Relaxed structures from a DFT study of Y on Ru's site at the basal ⟨a⟩ edge dislocation in Ru (P63/mmc)

They can include metastable forms and reference structures, such as a clean host or a free molecule. Learned potentials proposed many of the starting structures, and made any amorphous part.

The defect in the dipole's cell (Ru743Y), relaxed in PBEsol with the first 504 atoms held:
744
Lattice="41.8698 0 0 0.0729 25.5336 2.3305 0 0 9.3219" pbc="T T T"
Ru 9.901 5.577 0.554
Ru 4.471 1.298 0.74
Ru 15.733 1.311 0.733
Ru 7.262 1.406 0.698
Ru 10.095 1.443 0.69
Ru 12.938 1.419 0.696
Ru 4.173 5.471 0.749
Ru 16.022 5.474 0.738
Ru 7.103 5.578 0.681
Ru 13.245 5.621 0.669
Ru 21.319 1.009 0.784
Ru 40.768 1.008 0.784
Ru 1.676 1.15 0.764
Ru 18.534 1.159 0.763
Ru 29.698 4.915 0.788
Ru 32.416 4.92 0.789
Ru 26.981 4.971 0.786
Ru 35.134 4.976 0.785
Ru 24.264 5.072 0.781
Ru 37.849 5.077 0.781
Ru 21.541 5.201 0.775
Ru 40.57 5.202 0.775
Ru 1.43 5.335 0.768
Ru 18.815 5.339 0.767
Ru 8.628 3.496 1.405
Ru 11.547 3.532 1.365
Ru 0.19 3.17 1.537
Ru 20.036 3.173 1.536
Ru 2.963 3.311 1.514
Ru 17.249 3.324 1.504
Ru 5.788 3.47 1.456
Ru 14.428 3.473 1.461
Ru 31.063 7.032 1.546
Ru 25.691 7.139 1.548
Ru 28.376 7.061 1.546
Ru 33.751 7.065 1.547
Ru 36.436 7.144 1.549
Ru 23.187 11.537 1.545
Ru 38.963 11.541 1.546
Ru 22.799 3.031 1.552
Ru 39.3 3.033 1.553
Ru 23.013 7.254 1.551
Ru 39.115 7.257 1.551
Ru 20.35 7.39 1.56
Ru 41.782 7.389 1.557
Ru 2.553 7.53 1.575
Ru 17.712 7.539 1.58
Ru 5.15 7.698 1.622
Ru 15.136 7.723 1.636
Ru 20.576 11.691 1.563
Ru 41.578 11.687 1.561
Ru 2.316 11.837 1.58
Ru 17.971 11.848 1.583
Ru 4.92 11.984 1.602
Ru 15.368 11.998 1.605
Ru 7.533 12.089 1.621
Ru 10.146 12.115 1.636
Ru 12.755 12.094 1.623
Ru 20.738 16.004 1.55
Ru 41.43 16 1.55
Ru 2.19 16.139 1.56
Ru 18.112 16.15 1.561
Ru 4.835 16.262 1.568
Ru 7.493 16.35 1.574
Ru 15.468 16.273 1.569
Ru 10.153 16.38 1.577
Ru 12.812 16.356 1.575
Ru 7.663 7.888 1.708
Ru 12.62 7.874 1.74
Ru 10.159 7.818 1.769
Ru 11.422 5.6 2.842
Ru 8.68 5.588 2.918
Ru 8.665 1.425 3.028
Ru 11.523 1.447 3.008
Ru 14.332 1.374 3.049
Ru 5.598 5.536 3.048
Ru 0.287 1.079 3.105
Ru 19.927 1.083 3.104
Ru 3.072 1.224 3.084
Ru 17.135 1.235 3.081
Ru 5.876 1.366 3.051
Ru 28.34 4.937 3.118
Ru 33.775 4.941 3.117
Ru 25.622 5.018 3.114
Ru 36.492 5.023 3.114
Ru 22.904 5.135 3.109
Ru 39.209 5.138 3.109
Ru 0.062 5.268 3.103
Ru 20.179 5.269 3.102
Ru 2.804 5.402 3.094
Ru 17.424 5.408 3.087
Ru 14.637 5.551 3.055
Ru 28.409 9.181 3.082
Ru 31.069 9.156 3.08
Ru 33.728 9.185 3.083
Ru 25.753 9.265 3.088
Ru 36.386 9.271 3.089
Ru 23.11 9.389 3.096
Ru 39.031 9.393 3.096
Ru 20.483 9.535 3.108
Ru 41.662 9.532 3.106
Ru 2.405 9.682 3.123
Ru 17.877 9.694 3.126
Ru 20.646 13.848 3.094
Ru 41.514 13.845 3.095
Ru 2.259 13.991 3.11
Ru 18.035 14.002 3.112
Ru 4.883 14.128 3.126
Ru 15.413 14.139 3.127
Ru 7.516 14.218 3.138
Ru 12.781 14.225 3.141
Ru 10.149 14.255 3.145
Ru 2.106 18.274 3.105
Ru 18.208 18.285 3.106
Ru 4.784 18.389 3.108
Ru 15.529 18.399 3.109
Ru 7.47 18.469 3.11
Ru 10.157 18.503 3.111
Ru 12.845 18.476 3.11
Ru 1.918 22.499 3.104
Ru 18.419 22.509 3.104
Ru 4.67 22.621 3.091
Ru 15.664 22.633 3.09
Ru 7.418 22.709 3.08
Ru 10.166 22.745 3.076
Ru 12.916 22.717 3.08
Ru 4.992 9.849 3.151
Ru 15.295 9.866 3.158
Ru 7.577 9.971 3.202
Ru 10.145 9.992 3.228
Ru 12.716 9.982 3.209
Ru 10.095 3.496 3.707
Ru 12.965 3.523 3.729
Ru 4.374 3.387 3.818
Ru 15.847 3.402 3.819
Ru 7.219 3.535 3.766
Ru 6.004 24.78 3.836
Ru 14.339 24.794 3.835
Ru 8.776 24.852 3.818
Ru 11.563 24.857 3.816
Ru 24.178 2.965 3.89
Ru 37.924 2.969 3.89
Ru 21.42 3.101 3.875
Ru 40.679 3.101 3.876
Ru 1.574 3.241 3.858
Ru 18.645 3.248 3.851
Ru 29.719 7.038 3.877
Ru 32.407 7.041 3.877
Ru 27.032 7.095 3.877
Ru 35.094 7.098 3.878
Ru 24.351 7.192 3.88
Ru 37.776 7.198 3.88
Ru 21.679 7.32 3.885
Ru 40.451 7.322 3.884
Ru 1.236 7.458 3.894
Ru 19.028 7.463 3.896
Ru 3.858 7.61 3.922
Ru 16.419 7.627 3.931
Ru 24.496 11.463 3.868
Ru 37.652 11.47 3.869
Ru 21.881 11.614 3.884
Ru 40.271 11.614 3.884
Ru 1.012 11.762 3.901
Ru 19.273 11.769 3.903
Ru 3.618 11.914 3.922
Ru 16.671 11.926 3.925
Ru 6.225 12.043 3.942
Ru 14.065 12.057 3.946
Ru 0.873 16.07 3.886
Ru 19.427 16.079 3.886
Ru 3.511 16.205 3.895
Ru 16.792 16.215 3.895
Ru 6.163 16.311 3.901
Ru 14.141 16.321 3.902
Ru 8.823 16.374 3.906
Ru 11.482 16.376 3.906
Ru 0.649 20.329 3.881
Ru 19.677 20.339 3.882
Ru 3.369 20.455 3.876
Ru 16.955 20.466 3.876
Ru 6.086 20.557 3.871
Ru 8.803 20.618 3.868
Ru 11.521 20.618 3.868
Ru 14.239 20.567 3.871
Ru 0.451 24.524 3.873
Ru 19.899 24.53 3.872
Ru 3.228 24.663 3.855
Ru 17.116 24.674 3.852
Ru 6.408 7.809 3.983
Ru 13.884 7.835 4.021
Ru 8.841 12.116 3.961
Ru 11.449 12.112 3.962
Ru 8.9 7.882 4.086
Ru 11.399 7.853 4.086
Ru 10.269 5.571 5.209
Ru 13.051 5.58 5.301
Ru 21.319 1.009 5.445
Ru 40.768 1.008 5.445
Ru 1.677 1.151 5.426
Ru 18.533 1.158 5.423
Ru 4.471 1.296 5.399
Ru 15.732 1.314 5.398
Ru 7.263 1.408 5.362
Ru 10.099 1.441 5.35
Ru 12.938 1.415 5.354
Ru 29.699 4.918 5.45
Ru 32.417 4.917 5.449
Ru 26.981 4.971 5.446
Ru 35.133 4.976 5.447
Ru 24.264 5.072 5.442
Ru 37.85 5.078 5.442
Ru 21.542 5.2 5.436
Ru 40.57 5.203 5.437
Ru 1.424 5.335 5.429
Ru 18.805 5.34 5.428
Ru 4.2 5.466 5.408
Ru 16.055 5.485 5.403
Ru 6.974 5.611 5.356
Ru 27.08 9.217 5.416
Ru 29.738 9.161 5.411
Ru 32.398 9.161 5.412
Ru 35.058 9.222 5.416
Ru 24.429 9.324 5.422
Ru 37.711 9.328 5.423
Ru 21.794 9.461 5.431
Ru 40.349 9.462 5.431
Ru 1.101 9.605 5.444
Ru 19.177 9.613 5.447
Ru 21.949 13.77 5.415
Ru 40.21 13.77 5.416
Ru 0.951 13.918 5.433
Ru 19.341 13.926 5.434
Ru 3.57 14.062 5.449
Ru 0.77 18.21 5.434
Ru 19.542 18.219 5.433
Ru 3.444 18.335 5.437
Ru 16.87 18.346 5.438
Ru 6.126 18.435 5.439
Ru 14.188 18.442 5.44
Ru 8.813 18.493 5.441
Ru 11.502 18.498 5.441
Ru 0.54 22.431 5.442
Ru 19.799 22.439 5.442
Ru 3.295 22.563 5.428
Ru 17.041 22.574 5.428
Ru 6.044 22.671 5.416
Ru 8.793 22.734 5.408
Ru 11.54 22.739 5.406
Ru 14.29 22.681 5.415
Ru 3.703 9.761 5.466
Ru 16.585 9.782 5.469
Ru 6.28 9.925 5.505
Ru 14.003 9.938 5.516
Ru 16.725 14.076 5.45
Ru 6.198 14.183 5.463
Ru 8.833 14.246 5.474
Ru 14.098 14.19 5.466
Ru 11.465 14.251 5.474
Ru 8.864 9.995 5.552
Ru 11.425 9.997 5.553
Ru 8.654 3.524 6.037
Ru 5.778 3.46 6.131
Ru 11.563 3.492 6.06
Ru 14.411 3.491 6.104
Ru 10.173 24.868 6.145
Ru 22.8 3.03 6.213
Ru 39.301 3.033 6.214
Ru 0.189 3.17 6.199
Ru 20.034 3.174 6.195
Ru 2.968 3.313 6.171
Ru 17.253 3.323 6.17
Ru 31.063 7.032 6.207
Ru 25.691 7.139 6.209
Ru 28.375 7.061 6.207
Ru 33.75 7.065 6.208
Ru 36.436 7.144 6.209
Ru 23.013 7.254 6.212
Ru 39.115 7.258 6.212
Ru 20.35 7.39 6.219
Ru 41.782 7.389 6.219
Ru 2.556 7.528 6.234
Ru 17.717 7.541 6.242
Ru 23.187 11.538 6.206
Ru 38.963 11.541 6.207
Ru 20.576 11.691 6.224
Ru 41.578 11.687 6.222
Ru 2.316 11.837 6.241
Ru 17.971 11.849 6.244
Ru 20.739 16.005 6.21
Ru 41.43 15.999 6.211
Ru 2.19 16.139 6.221
Ru 18.112 16.15 6.222
Ru 4.835 16.262 6.229
Ru 7.493 16.349 6.235
Ru 15.468 16.273 6.23
Ru 10.152 16.38 6.238
Ru 12.812 16.356 6.235
Ru 2.01 20.394 6.209
Ru 18.316 20.404 6.209
Ru 4.727 20.509 6.204
Ru 15.597 20.52 6.204
Ru 7.445 20.594 6.2
Ru 10.162 20.626 6.198
Ru 12.879 20.6 6.2
Ru 21.291 24.456 6.213
Ru 40.931 24.453 6.213
Ru 1.84 24.595 6.194
Ru 18.507 24.604 6.193
Ru 4.617 24.726 6.174
Ru 15.727 24.736 6.174
Ru 7.388 24.823 6.159
Ru 12.949 24.831 6.153
Ru 5.148 7.696 6.282
Ru 15.139 7.734 6.302
Ru 4.92 11.984 6.263
Ru 15.369 11.998 6.266
Ru 7.533 12.088 6.28
Ru 10.145 12.115 6.297
Ru 12.755 12.094 6.286
Ru 10.139 7.82 6.431
Ru 7.669 7.877 6.381
Ru 12.633 7.89 6.387
Ru 8.727 5.606 7.514
Ru 11.46 5.591 7.553
Ru 3.073 1.223 7.745
Ru 17.135 1.237 7.741
Ru 5.872 1.363 7.715
Ru 8.673 1.441 7.674
Ru 11.529 1.432 7.689
Ru 14.325 1.382 7.705
Ru 5.578 5.539 7.727
Ru 14.614 5.551 7.693
Ru 28.409 9.181 7.743
Ru 31.068 9.156 7.74
Ru 33.728 9.184 7.744
Ru 25.753 9.266 7.749
Ru 7.418 22.709 7.742
Ru 10.167 22.744 7.737
Ru 12.915 22.716 7.74
Ru 0.286 1.079 7.766
Ru 19.926 1.083 7.765
Ru 28.34 4.937 7.779
Ru 33.775 4.941 7.779
Ru 25.622 5.018 7.775
Ru 36.492 5.023 7.775
Ru 22.904 5.135 7.77
Ru 39.209 5.138 7.77
Ru 0.06 5.268 7.764
Ru 20.178 5.269 7.763
Ru 2.807 5.401 7.752
Ru 17.427 5.41 7.752
Ru 36.386 9.271 7.75
Ru 23.109 9.389 7.757
Ru 39.031 9.393 7.757
Ru 20.483 9.535 7.768
Ru 41.662 9.532 7.768
Ru 2.405 9.682 7.783
Ru 17.878 9.694 7.788
Ru 4.992 9.846 7.812
Ru 15.296 9.871 7.82
Ru 20.646 13.849 7.755
Ru 41.515 13.844 7.756
Ru 2.259 13.991 7.771
Ru 18.035 14.002 7.772
Ru 4.883 14.127 7.786
Ru 15.413 14.14 7.789
Ru 7.516 14.219 7.8
Ru 12.781 14.225 7.801
Ru 10.149 14.255 7.806
Ru 2.105 18.275 7.767
Ru 18.207 18.285 7.767
Ru 4.785 18.389 7.769
Ru 15.53 18.399 7.77
Ru 7.469 18.47 7.771
Ru 10.158 18.503 7.772
Ru 12.845 18.476 7.771
Ru 1.919 22.499 7.765
Ru 18.419 22.508 7.765
Ru 4.671 22.622 7.751
Ru 15.664 22.633 7.752
Ru 7.572 9.978 7.861
Ru 10.147 9.992 7.889
Ru 12.711 9.979 7.872
Ru 7.233 3.523 8.403
Ru 10.09 3.501 8.373
Ru 12.978 3.547 8.415
Ru 21.419 3.101 8.536
Ru 40.678 3.101 8.538
Ru 1.576 3.241 8.517
Ru 18.647 3.249 8.515
Ru 4.365 3.387 8.488
Ru 15.836 3.402 8.469
Ru 29.719 7.039 8.538
Ru 32.407 7.04 8.538
Ru 27.032 7.094 8.539
Ru 35.094 7.1 8.539
Ru 24.351 7.193 8.541
Ru 37.776 7.197 8.541
Ru 21.679 7.32 8.545
Ru 40.451 7.322 8.545
Ru 24.496 11.464 8.529
Ru 37.652 11.469 8.53
Ru 21.881 11.613 8.545
Ru 40.271 11.614 8.545
Ru 0.873 16.071 8.547
Ru 19.428 16.078 8.547
Ru 0.649 20.33 8.542
Ru 19.678 20.338 8.543
Ru 3.37 20.455 8.537
Ru 16.956 20.466 8.537
Ru 6.086 20.557 8.532
Ru 8.803 20.615 8.529
Ru 11.521 20.622 8.529
Ru 14.238 20.566 8.532
Ru 0.45 24.524 8.534
Ru 19.899 24.531 8.533
Ru 3.229 24.663 8.515
Ru 17.116 24.675 8.513
Ru 6.003 24.781 8.498
Ru 8.778 24.85 8.479
Ru 14.338 24.793 8.495
Ru 11.565 24.858 8.479
Ru 24.178 2.964 8.551
Ru 37.923 2.969 8.551
Ru 1.237 7.458 8.554
Ru 19.03 7.463 8.559
Ru 3.858 7.607 8.583
Ru 16.42 7.631 8.595
Ru 1.012 11.762 8.562
Ru 19.273 11.769 8.564
Ru 3.618 11.912 8.583
Ru 16.671 11.928 8.587
Ru 6.224 12.047 8.604
Ru 8.841 12.112 8.62
Ru 11.449 12.118 8.625
Ru 14.064 12.053 8.607
Ru 3.511 16.204 8.556
Ru 16.792 16.216 8.557
Ru 6.163 16.312 8.562
Ru 14.141 16.32 8.564
Ru 8.823 16.373 8.567
Ru 11.483 16.377 8.567
Ru 6.411 7.811 8.66
Ru 13.888 7.837 8.66
Ru 8.905 7.877 8.739
Ru 11.405 7.865 8.753
Ru 27.08 9.218 10.076
Ru 29.738 9.159 10.072
Ru 32.398 9.162 10.073
Ru 35.058 9.221 10.077
Ru 24.429 9.323 10.083
Ru 37.71 9.328 10.084
Ru 21.794 9.461 10.093
Ru 40.349 9.461 10.092
Ru 1.102 9.605 10.105
Ru 19.177 9.613 10.107
Ru 3.701 9.763 10.126
Ru 16.581 9.779 10.133
Ru 21.949 13.771 10.076
Ru 40.21 13.77 10.077
Ru 0.951 13.918 10.094
Ru 19.341 13.926 10.095
Ru 3.57 14.063 10.11
Ru 16.725 14.075 10.112
Ru 6.198 14.181 10.124
Ru 8.833 14.248 10.134
Ru 11.465 14.249 10.136
Ru 14.098 14.192 10.126
Ru 0.77 18.21 10.094
Ru 19.542 18.219 10.095
Ru 3.444 18.335 10.098
Ru 16.87 18.346 10.099
Ru 6.126 18.434 10.101
Ru 14.188 18.444 10.101
Ru 8.813 18.495 10.102
Ru 11.502 18.497 10.102
Ru 0.54 22.431 10.102
Ru 19.8 22.439 10.104
Ru 3.295 22.563 10.089
Ru 17.041 22.575 10.089
Ru 6.044 22.671 10.077
Ru 8.793 22.735 10.068
Ru 11.541 22.739 10.069
Ru 14.289 22.68 10.076
Ru 6.283 9.923 10.167
Ru 14.004 9.938 10.177
Ru 8.863 10.001 10.21
Ru 11.424 9.991 10.218
Ru 4.617 24.724 10.837
Ru 15.725 24.739 10.833
Ru 7.392 24.823 10.816
Ru 12.953 24.833 10.817
Ru 10.167 24.869 10.807
Ru 2.01 20.394 10.87
Ru 18.316 20.404 10.87
Ru 4.728 20.509 10.865
Ru 15.597 20.52 10.865
Ru 7.445 20.593 10.861
Ru 10.162 20.626 10.859
Ru 12.88 20.6 10.861
Ru 21.292 24.456 10.874
Ru 40.932 24.453 10.874
Ru 1.84 24.595 10.855
Ru 18.506 24.604 10.854
Ru 29.661 0.643 0.804
Ru 32.432 0.65 0.805
Ru 26.872 0.751 0.802
Ru 35.226 0.762 0.801
Ru 24.093 0.876 0.795
Ru 37.999 0.881 0.794
Ru 28.434 11.299 1.528
Ru 31.072 11.269 1.522
Ru 33.712 11.302 1.529
Ru 25.805 11.4 1.536
Ru 36.342 11.408 1.538
Ru 31.076 15.473 1.473
Ru 33.656 15.545 1.511
Ru 28.504 15.55 1.503
Ru 25.932 15.692 1.532
Ru 36.226 15.706 1.534
Ru 23.345 15.85 1.543
Ru 38.818 15.853 1.545
Ru 28.31 2.812 1.566
Ru 31.051 2.761 1.568
Ru 33.794 2.819 1.564
Ru 25.556 2.908 1.56
Ru 36.548 2.916 1.561
Ru 31.068 17.499 2.921
Ru 28.624 17.66 3.038
Ru 33.53 17.682 3.028
Ru 31.041 0.629 3.136
Ru 28.275 0.684 3.14
Ru 33.827 0.7 3.137
Ru 25.485 0.808 3.13
Ru 36.61 0.816 3.129
Ru 22.704 0.944 3.119
Ru 39.386 0.945 3.118
Ru 31.057 4.905 3.114
Ru 28.457 13.425 3.058
Ru 31.078 13.376 3.056
Ru 33.697 13.431 3.061
Ru 25.852 13.543 3.068
Ru 36.302 13.553 3.071
Ru 23.252 13.694 3.08
Ru 38.904 13.697 3.083
Ru 26.091 17.843 3.06
Ru 36.074 17.859 3.068
Ru 23.5 18.004 3.089
Ru 38.674 18.007 3.093
Ru 20.867 18.146 3.1
Ru 41.313 18.139 3.101
Ru 29.488 22.011 3.144
Ru 35.503 22.11 3.148
Ru 23.919 22.232 3.126
Ru 38.296 22.234 3.126
Ru 21.169 22.37 3.115
Ru 41.043 22.365 3.114
Ru 32.751 22.022 3.158
Ru 26.73 22.102 3.154
Ru 29.783 15.481 3.828
Ru 32.375 15.489 3.829
Ru 27.215 15.606 3.845
Ru 29.682 2.782 3.899
Ru 32.42 2.787 3.897
Ru 26.934 2.852 3.893
Ru 35.17 2.861 3.892
Ru 27.118 11.341 3.862
Ru 29.752 11.275 3.856
Ru 32.394 11.278 3.857
Ru 35.029 11.347 3.865
Ru 34.942 15.62 3.852
Ru 24.641 15.772 3.869
Ru 37.519 15.781 3.87
Ru 22.044 15.928 3.878
Ru 40.121 15.927 3.879
Ru 27.845 19.928 3.936
Ru 34.388 19.932 3.936
Ru 25.106 20.074 3.896
Ru 37.094 20.078 3.894
Ru 22.38 20.201 3.888
Ru 39.819 20.198 3.887
Ru 31.116 23.996 3.919
Ru 28.259 24.134 3.92
Ru 33.986 24.15 3.916
Ru 25.454 24.251 3.895
Ru 36.777 24.26 3.895
Ru 22.67 24.391 3.886
Ru 39.556 24.391 3.885
Y 31.102 19.895 3.985
Ru 29.853 17.547 5.35
Ru 32.306 17.558 5.344
Ru 29.766 13.387 5.391
Ru 32.388 13.39 5.39
Ru 27.151 13.476 5.392
Ru 35.002 13.489 5.395
Ru 24.552 13.619 5.405
Ru 37.603 13.624 5.407
Ru 27.36 17.751 5.358
Ru 34.797 17.781 5.385
Ru 24.805 17.929 5.412
Ru 37.365 17.936 5.417
Ru 22.189 18.076 5.426
Ru 39.989 18.073 5.427
Ru 39.666 22.299 5.449
Ru 29.667 0.647 5.471
Ru 26.88 0.742 5.463
Ru 32.431 0.654 5.471
Ru 35.221 0.757 5.462
Ru 24.095 0.875 5.455
Ru 37.999 0.88 5.454
Ru 28.17 22.001 5.496
Ru 34.062 22.024 5.482
Ru 25.315 22.163 5.466
Ru 36.906 22.169 5.466
Ru 22.548 22.3 5.451
Ru 31.133 21.979 5.619
Ru 28.31 2.808 6.224
Ru 31.052 2.774 6.229
Ru 33.794 2.817 6.225
Ru 25.557 2.908 6.219
Ru 36.548 2.916 6.219
Ru 28.433 11.298 6.189
Ru 31.073 11.264 6.189
Ru 33.713 11.305 6.191
Ru 25.804 11.4 6.197
Ru 36.343 11.407 6.199
Ru 28.498 15.522 6.161
Ru 31.081 15.462 6.16
Ru 33.656 15.54 6.169
Ru 25.929 15.689 6.192
Ru 36.229 15.702 6.195
Ru 23.345 15.85 6.203
Ru 38.817 15.854 6.205
Ru 26.487 20.008 6.241
Ru 35.717 20.018 6.24
Ru 23.736 20.135 6.224
Ru 38.465 20.135 6.223
Ru 21.026 20.269 6.216
Ru 41.172 20.262 6.216
Ru 32.558 24.087 6.241
Ru 26.869 24.169 6.23
Ru 35.369 24.184 6.23
Ru 24.061 24.321 6.221
Ru 38.168 24.325 6.221
Ru 33.022 19.84 6.337
Ru 29.681 24.047 6.264
Ru 29.197 19.811 6.366
Ru 31.037 17.663 7.619
Ru 28.457 13.427 7.723
Ru 31.076 13.385 7.722
Ru 33.695 13.432 7.725
Ru 25.851 13.543 7.729
Ru 36.301 13.554 7.732
Ru 23.252 13.695 7.742
Ru 38.905 13.698 7.744
Ru 28.594 17.622 7.666
Ru 33.549 17.642 7.68
Ru 26.085 17.845 7.725
Ru 36.068 17.861 7.732
Ru 31.047 0.636 7.799
Ru 28.27 0.686 7.791
Ru 33.825 0.702 7.797
Ru 25.484 0.81 7.788
Ru 36.612 0.821 7.786
Ru 22.703 0.944 7.78
Ru 39.386 0.945 7.78
Ru 31.057 4.902 7.777
Ru 23.499 18.005 7.751
Ru 38.675 18.006 7.753
Ru 20.866 18.145 7.761
Ru 41.314 18.139 7.763
Ru 32.674 21.968 7.828
Ru 26.716 22.095 7.806
Ru 35.507 22.104 7.809
Ru 23.93 22.23 7.789
Ru 38.289 22.234 7.786
Ru 21.167 22.37 7.775
Ru 41.043 22.365 7.775
Ru 29.645 21.877 7.875
Ru 27.118 11.344 8.524
Ru 29.753 11.277 8.518
Ru 32.392 11.277 8.518
Ru 35.028 11.352 8.525
Ru 29.792 15.504 8.479
Ru 32.36 15.509 8.482
Ru 27.209 15.599 8.517
Ru 34.941 15.62 8.519
Ru 24.64 15.771 8.527
Ru 37.519 15.779 8.53
Ru 22.043 15.928 8.539
Ru 40.121 15.926 8.54
Ru 22.377 20.202 8.549
Ru 39.816 20.199 8.548
Ru 22.672 24.39 8.546
Ru 39.554 24.391 8.546
Ru 29.681 2.782 8.559
Ru 32.421 2.787 8.56
Ru 26.934 2.855 8.552
Ru 35.171 2.864 8.552
Ru 27.83 19.926 8.599
Ru 34.294 19.969 8.598
Ru 25.113 20.073 8.56
Ru 37.106 20.073 8.558
Ru 31.124 24.01 8.597
Ru 28.289 24.09 8.563
Ru 33.968 24.127 8.565
Ru 25.457 24.25 8.556
Ru 36.776 24.259 8.555
Ru 31.514 19.866 8.717
Ru 29.871 17.622 9.943
Ru 29.763 13.395 10.046
Ru 32.389 13.401 10.048
Ru 32.285 17.612 9.981
Ru 27.353 17.755 10.042
Ru 34.802 17.772 10.04
Ru 27.154 13.481 10.059
Ru 35.001 13.488 10.057
Ru 24.552 13.619 10.066
Ru 37.602 13.626 10.068
Ru 24.807 17.929 10.07
Ru 37.364 17.939 10.076
Ru 22.187 18.076 10.087
Ru 39.989 18.072 10.089
Ru 28.131 22.023 10.147
Ru 25.319 22.167 10.13
Ru 36.902 22.17 10.125
Ru 22.545 22.301 10.11
Ru 39.669 22.3 10.109
Ru 34.1 22.061 10.154
Ru 31.119 21.856 10.276
Ru 29.173 19.819 10.898
Ru 33.04 19.85 10.904
Ru 26.48 20.01 10.911
Ru 35.722 20.016 10.897
Ru 23.732 20.136 10.883
Ru 38.467 20.137 10.883
Ru 21.026 20.268 10.877
Ru 41.172 20.262 10.876
Ru 29.699 24.063 10.887
Ru 32.53 24.061 10.891
Ru 26.857 24.185 10.891
Ru 35.382 24.202 10.892
Ru 24.061 24.321 10.882
Ru 38.166 24.325 10.881
